Relaxed surfaces of VMo4Ge3 (I4/mcm)

Miller indices refer to the conventional cell with roughly a = 9.8 Å, c = 4.9 Å. A slab's termination, or an adsorbate's site, needn't be the most stable one. Unless it was free, the lattice is the bulk crystal's, which may come from another functional.

A (110) slab with H added as an adsorbate (Ge24HMo32V8), relaxed in RPBE with the first 52 atoms held:
65
Lattice="7.4344 0 0 -3.2843 9.3209 0 0 0 28.6036" pbc="T T F"
Ge -0.406 1.214 6.098
Ge -2.783 8.054 6.109
Ge 3.345 1.148 6.996
Ge 1.617 5.848 6.987
Mo 2.192 8.614 7.203
Mo 1.15 3.016 7.252
Mo -0.393 7.762 7.274
Mo 3.526 3.871 7.363
Mo 1.068 0.377 8.22
Mo 5.568 2.005 8.22
Mo 3.925 6.574 8.206
Mo -0.578 5.04 8.295
V 3.713 0.003 9.479
V 2.897 2.318 9.497
V 2.074 4.68 9.488
V 1.269 6.98 9.488
Ge 0.313 2.726 9.597
Ge 4.675 4.264 9.573
Ge -1.352 7.386 9.572
Ge 3.029 8.927 9.555
Mo 1.018 0.357 10.909
Mo 5.582 1.968 10.876
Mo -0.614 5.026 10.881
Mo 3.947 6.624 10.883
Ge 3.302 1.163 11.808
Ge 1.668 5.822 11.81
Mo 1.232 3.055 12.003
Mo 3.732 3.935 11.984
Mo -0.391 7.718 11.971
Mo 2.09 8.595 11.975
Ge 7.018 1.166 13.053
Ge 6.198 3.492 13.051
Ge -2.048 5.829 13.052
Ge -2.868 8.155 13.051
Mo 2.06 0.726 14.128
Mo 4.541 1.603 14.132
Mo 0.418 5.386 14.119
Mo 2.918 6.266 14.101
Ge 2.482 3.498 14.294
Ge 0.848 8.158 14.295
Mo 0.203 2.697 15.221
Mo 4.764 4.295 15.222
Mo -1.431 7.353 15.228
Mo 3.132 8.964 15.194
Ge 1.121 0.394 16.549
Ge 5.502 1.935 16.531
Ge -0.525 5.057 16.531
Ge 3.837 6.595 16.506
V 2.881 2.341 16.616
V 2.076 4.641 16.615
V 1.253 7.003 16.606
V 0.437 9.318 16.624
Mo 4.725 4.29 17.811
Mo 0.22 2.755 17.898
Mo -1.42 7.311 17.885
Mo 3.091 8.939 17.893
Mo 4.555 1.56 18.832
Mo 0.643 5.454 18.812
Mo 1.943 0.705 18.9
Mo 2.968 6.296 18.906
Ge 0.775 8.227 19.048
Ge 2.548 3.408 19.072
Ge 6.934 1.265 19.998
Ge 4.56 8.104 20.013
H 1.756 5.865 20.29

A (110) slab with H added as an adsorbate (Ge24HMo32V8), relaxed in RPBE with the first 52 atoms held:
65
Lattice="7.4344 0 0 -3.2843 9.3209 0 0 0 28.6036" pbc="T T F"
Ge -0.406 1.214 6.098
Ge -2.783 8.054 6.109
Ge 3.345 1.148 6.996
Ge 1.617 5.848 6.987
Mo 2.192 8.614 7.203
Mo 1.15 3.016 7.252
Mo -0.393 7.762 7.274
Mo 3.526 3.871 7.363
Mo 1.068 0.377 8.22
Mo 5.568 2.005 8.22
Mo 3.925 6.574 8.206
Mo -0.578 5.04 8.295
V 3.713 0.003 9.479
V 2.897 2.318 9.497
V 2.074 4.68 9.488
V 1.269 6.98 9.488
Ge 0.313 2.726 9.597
Ge 4.675 4.264 9.573
Ge -1.352 7.386 9.572
Ge 3.029 8.927 9.555
Mo 1.018 0.357 10.909
Mo 5.582 1.968 10.876
Mo -0.614 5.026 10.881
Mo 3.947 6.624 10.883
Ge 3.302 1.163 11.808
Ge 1.668 5.822 11.81
Mo 1.232 3.055 12.003
Mo 3.732 3.935 11.984
Mo -0.391 7.718 11.971
Mo 2.09 8.595 11.975
Ge 7.018 1.166 13.053
Ge 6.198 3.492 13.051
Ge -2.048 5.829 13.052
Ge -2.868 8.155 13.051
Mo 2.06 0.726 14.128
Mo 4.541 1.603 14.132
Mo 0.418 5.386 14.119
Mo 2.918 6.266 14.101
Ge 2.482 3.498 14.294
Ge 0.848 8.158 14.295
Mo 0.203 2.697 15.221
Mo 4.764 4.295 15.222
Mo -1.431 7.353 15.228
Mo 3.132 8.964 15.194
Ge 1.121 0.394 16.549
Ge 5.502 1.935 16.531
Ge -0.525 5.057 16.531
Ge 3.837 6.595 16.506
V 2.881 2.341 16.616
V 2.076 4.641 16.615
V 1.253 7.003 16.606
V 0.437 9.318 16.624
Mo 4.805 4.281 17.872
Mo -1.419 7.325 17.885
Mo 3.076 8.947 17.893
Mo 0.187 2.759 17.994
Mo 0.576 5.425 18.75
Mo 4.499 1.513 18.822
Mo 1.955 0.699 18.898
Mo 2.988 6.303 18.851
H -0.889 3.928 19.041
Ge 2.558 3.488 19.095
Ge 0.818 8.132 19.1
Ge 4.562 8.087 20.006
Ge 6.915 1.201 20.057

A (110) slab with H added as an adsorbate (Ge24HMo32V8), relaxed in RPBE with the first 52 atoms held:
65
Lattice="7.4344 0 0 -3.2843 9.3209 0 0 0 28.6036" pbc="T T F"
Ge -0.406 1.214 6.098
Ge -2.783 8.054 6.109
Ge 3.345 1.148 6.996
Ge 1.617 5.848 6.987
Mo 2.192 8.614 7.203
Mo 1.15 3.016 7.252
Mo -0.393 7.762 7.274
Mo 3.526 3.871 7.363
Mo 1.068 0.377 8.22
Mo 5.568 2.005 8.22
Mo 3.925 6.574 8.206
Mo -0.578 5.04 8.295
V 3.713 0.003 9.479
V 2.897 2.318 9.497
V 2.074 4.68 9.488
V 1.269 6.98 9.488
Ge 0.313 2.726 9.597
Ge 4.675 4.264 9.573
Ge -1.352 7.386 9.572
Ge 3.029 8.927 9.555
Mo 1.018 0.357 10.909
Mo 5.582 1.968 10.876
Mo -0.614 5.026 10.881
Mo 3.947 6.624 10.883
Ge 3.302 1.163 11.808
Ge 1.668 5.822 11.81
Mo 1.232 3.055 12.003
Mo 3.732 3.935 11.984
Mo -0.391 7.718 11.971
Mo 2.09 8.595 11.975
Ge 7.018 1.166 13.053
Ge 6.198 3.492 13.051
Ge -2.048 5.829 13.052
Ge -2.868 8.155 13.051
Mo 2.06 0.726 14.128
Mo 4.541 1.603 14.132
Mo 0.418 5.386 14.119
Mo 2.918 6.266 14.101
Ge 2.482 3.498 14.294
Ge 0.848 8.158 14.295
Mo 0.203 2.697 15.221
Mo 4.764 4.295 15.222
Mo -1.431 7.353 15.228
Mo 3.132 8.964 15.194
Ge 1.121 0.394 16.549
Ge 5.502 1.935 16.531
Ge -0.525 5.057 16.531
Ge 3.837 6.595 16.506
V 2.881 2.341 16.616
V 2.076 4.641 16.615
V 1.253 7.003 16.606
V 0.437 9.318 16.624
Mo 4.727 4.275 17.809
Mo 0.234 2.75 17.902
Mo -1.413 7.319 17.877
Mo 3.052 8.959 17.924
Mo 0.618 5.434 18.747
Mo 4.474 1.546 18.785
Mo 1.983 0.695 18.895
Mo 2.995 6.291 18.855
Ge 2.529 3.477 19.122
Ge 0.808 8.15 19.114
Ge -0.459 1.312 19.987
Ge 4.583 8.081 19.986
H 6.689 1.354 21.519

A (110) slab with O added as an adsorbate (Ge24Mo32OV8), relaxed in RPBE with the first 52 atoms held:
65
Lattice="7.4344 0 0 -3.2843 9.3209 0 0 0 28.6036" pbc="T T F"
Ge -0.406 1.214 6.098
Ge -2.783 8.054 6.109
Ge 3.345 1.148 6.996
Ge 1.617 5.848 6.987
Mo 2.192 8.614 7.203
Mo 1.15 3.016 7.252
Mo -0.393 7.762 7.274
Mo 3.526 3.871 7.363
Mo 1.068 0.377 8.22
Mo 5.568 2.005 8.22
Mo 3.925 6.574 8.206
Mo -0.578 5.04 8.295
V 3.713 0.003 9.479
V 2.897 2.318 9.497
V 2.074 4.68 9.488
V 1.269 6.98 9.488
Ge 0.313 2.726 9.597
Ge 4.675 4.264 9.573
Ge -1.352 7.386 9.572
Ge 3.029 8.927 9.555
Mo 1.018 0.357 10.909
Mo 5.582 1.968 10.876
Mo -0.614 5.026 10.881
Mo 3.947 6.624 10.883
Ge 3.302 1.163 11.808
Ge 1.668 5.822 11.81
Mo 1.232 3.055 12.003
Mo 3.732 3.935 11.984
Mo -0.391 7.718 11.971
Mo 2.09 8.595 11.975
Ge 7.018 1.166 13.053
Ge 6.198 3.492 13.051
Ge -2.048 5.829 13.052
Ge -2.868 8.155 13.051
Mo 2.06 0.726 14.128
Mo 4.541 1.603 14.132
Mo 0.418 5.386 14.119
Mo 2.918 6.266 14.101
Ge 2.482 3.498 14.294
Ge 0.848 8.158 14.295
Mo 0.203 2.697 15.221
Mo 4.764 4.295 15.222
Mo -1.431 7.353 15.228
Mo 3.132 8.964 15.194
Ge 1.121 0.394 16.549
Ge 5.502 1.935 16.531
Ge -0.525 5.057 16.531
Ge 3.837 6.595 16.506
V 2.881 2.341 16.616
V 2.076 4.641 16.615
V 1.253 7.003 16.606
V 0.437 9.318 16.624
Mo -1.424 7.352 17.89
Mo 3.076 8.927 17.892
Mo 4.89 4.276 18.033
Mo 0.212 2.675 18.06
Mo 4.493 1.471 18.818
Mo 0.395 5.405 18.803
Mo 2.963 6.266 18.828
Mo 1.92 0.694 18.908
Ge 2.584 3.491 19.067
Ge 0.836 8.1 19.085
O -0.9 3.985 19.33
Ge 4.551 8.023 20.013
Ge 6.883 1.092 20.12

A (110) slab with O added as an adsorbate (Ge24Mo32OV8), relaxed in RPBE with the first 52 atoms held:
65
Lattice="7.4344 0 0 -3.2843 9.3209 0 0 0 28.6036" pbc="T T F"
Ge -0.406 1.214 6.098
Ge -2.783 8.054 6.109
Ge 3.345 1.148 6.996
Ge 1.617 5.848 6.987
Mo 2.192 8.614 7.203
Mo 1.15 3.016 7.252
Mo -0.393 7.762 7.274
Mo 3.526 3.871 7.363
Mo 1.068 0.377 8.22
Mo 5.568 2.005 8.22
Mo 3.925 6.574 8.206
Mo -0.578 5.04 8.295
V 3.713 0.003 9.479
V 2.897 2.318 9.497
V 2.074 4.68 9.488
V 1.269 6.98 9.488
Ge 0.313 2.726 9.597
Ge 4.675 4.264 9.573
Ge -1.352 7.386 9.572
Ge 3.029 8.927 9.555
Mo 1.018 0.357 10.909
Mo 5.582 1.968 10.876
Mo -0.614 5.026 10.881
Mo 3.947 6.624 10.883
Ge 3.302 1.163 11.808
Ge 1.668 5.822 11.81
Mo 1.232 3.055 12.003
Mo 3.732 3.935 11.984
Mo -0.391 7.718 11.971
Mo 2.09 8.595 11.975
Ge 7.018 1.166 13.053
Ge 6.198 3.492 13.051
Ge -2.048 5.829 13.052
Ge -2.868 8.155 13.051
Mo 2.06 0.726 14.128
Mo 4.541 1.603 14.132
Mo 0.418 5.386 14.119
Mo 2.918 6.266 14.101
Ge 2.482 3.498 14.294
Ge 0.848 8.158 14.295
Mo 0.203 2.697 15.221
Mo 4.764 4.295 15.222
Mo -1.431 7.353 15.228
Mo 3.132 8.964 15.194
Ge 1.121 0.394 16.549
Ge 5.502 1.935 16.531
Ge -0.525 5.057 16.531
Ge 3.837 6.595 16.506
V 2.881 2.341 16.616
V 2.076 4.641 16.615
V 1.253 7.003 16.606
V 0.437 9.318 16.624
Mo 4.739 4.357 17.859
Mo -1.406 7.248 17.95
Mo 3.103 8.873 17.939
Mo 0.2 2.805 17.951
Mo 1.931 0.716 18.889
Mo 4.605 1.59 18.851
Mo 0.526 5.416 18.853
Mo 3.086 6.337 18.943
Ge 2.593 3.313 19.014
Ge 0.733 8.341 19.003
Ge 6.947 1.264 20.023
Ge -2.834 8.128 20.079
O 1.724 5.812 20.283

A (110) slab with O added as an adsorbate (Ge24Mo32OV8), relaxed in RPBE with the first 52 atoms held:
65
Lattice="7.4344 0 0 -3.2843 9.3209 0 0 0 28.6036" pbc="T T F"
Ge -0.406 1.214 6.098
Ge -2.783 8.054 6.109
Ge 3.345 1.148 6.996
Ge 1.617 5.848 6.987
Mo 2.192 8.614 7.203
Mo 1.15 3.016 7.252
Mo -0.393 7.762 7.274
Mo 3.526 3.871 7.363
Mo 1.068 0.377 8.22
Mo 5.568 2.005 8.22
Mo 3.925 6.574 8.206
Mo -0.578 5.04 8.295
V 3.713 0.003 9.479
V 2.897 2.318 9.497
V 2.074 4.68 9.488
V 1.269 6.98 9.488
Ge 0.313 2.726 9.597
Ge 4.675 4.264 9.573
Ge -1.352 7.386 9.572
Ge 3.029 8.927 9.555
Mo 1.018 0.357 10.909
Mo 5.582 1.968 10.876
Mo -0.614 5.026 10.881
Mo 3.947 6.624 10.883
Ge 3.302 1.163 11.808
Ge 1.668 5.822 11.81
Mo 1.232 3.055 12.003
Mo 3.732 3.935 11.984
Mo -0.391 7.718 11.971
Mo 2.09 8.595 11.975
Ge 7.018 1.166 13.053
Ge 6.198 3.492 13.051
Ge -2.048 5.829 13.052
Ge -2.868 8.155 13.051
Mo 2.06 0.726 14.128
Mo 4.541 1.603 14.132
Mo 0.418 5.386 14.119
Mo 2.918 6.266 14.101
Ge 2.482 3.498 14.294
Ge 0.848 8.158 14.295
Mo 0.203 2.697 15.221
Mo 4.764 4.295 15.222
Mo -1.431 7.353 15.228
Mo 3.132 8.964 15.194
Ge 1.121 0.394 16.549
Ge 5.502 1.935 16.531
Ge -0.525 5.057 16.531
Ge 3.837 6.595 16.506
V 2.881 2.341 16.616
V 2.076 4.641 16.615
V 1.253 7.003 16.606
V 0.437 9.318 16.624
Mo 4.732 4.301 17.847
Mo 0.205 2.754 17.876
Mo -1.45 7.299 17.877
Mo 3.052 8.924 17.881
Mo 4.508 1.544 18.812
Mo 2.873 6.29 18.801
Mo 1.946 0.689 18.896
Ge 2.516 3.492 19.058
Mo 0.272 5.34 19.118
Ge 0.793 8.139 19.06
Ge 6.927 1.233 19.96
Ge 4.51 8.04 20.003
O -0.145 5.153 20.765
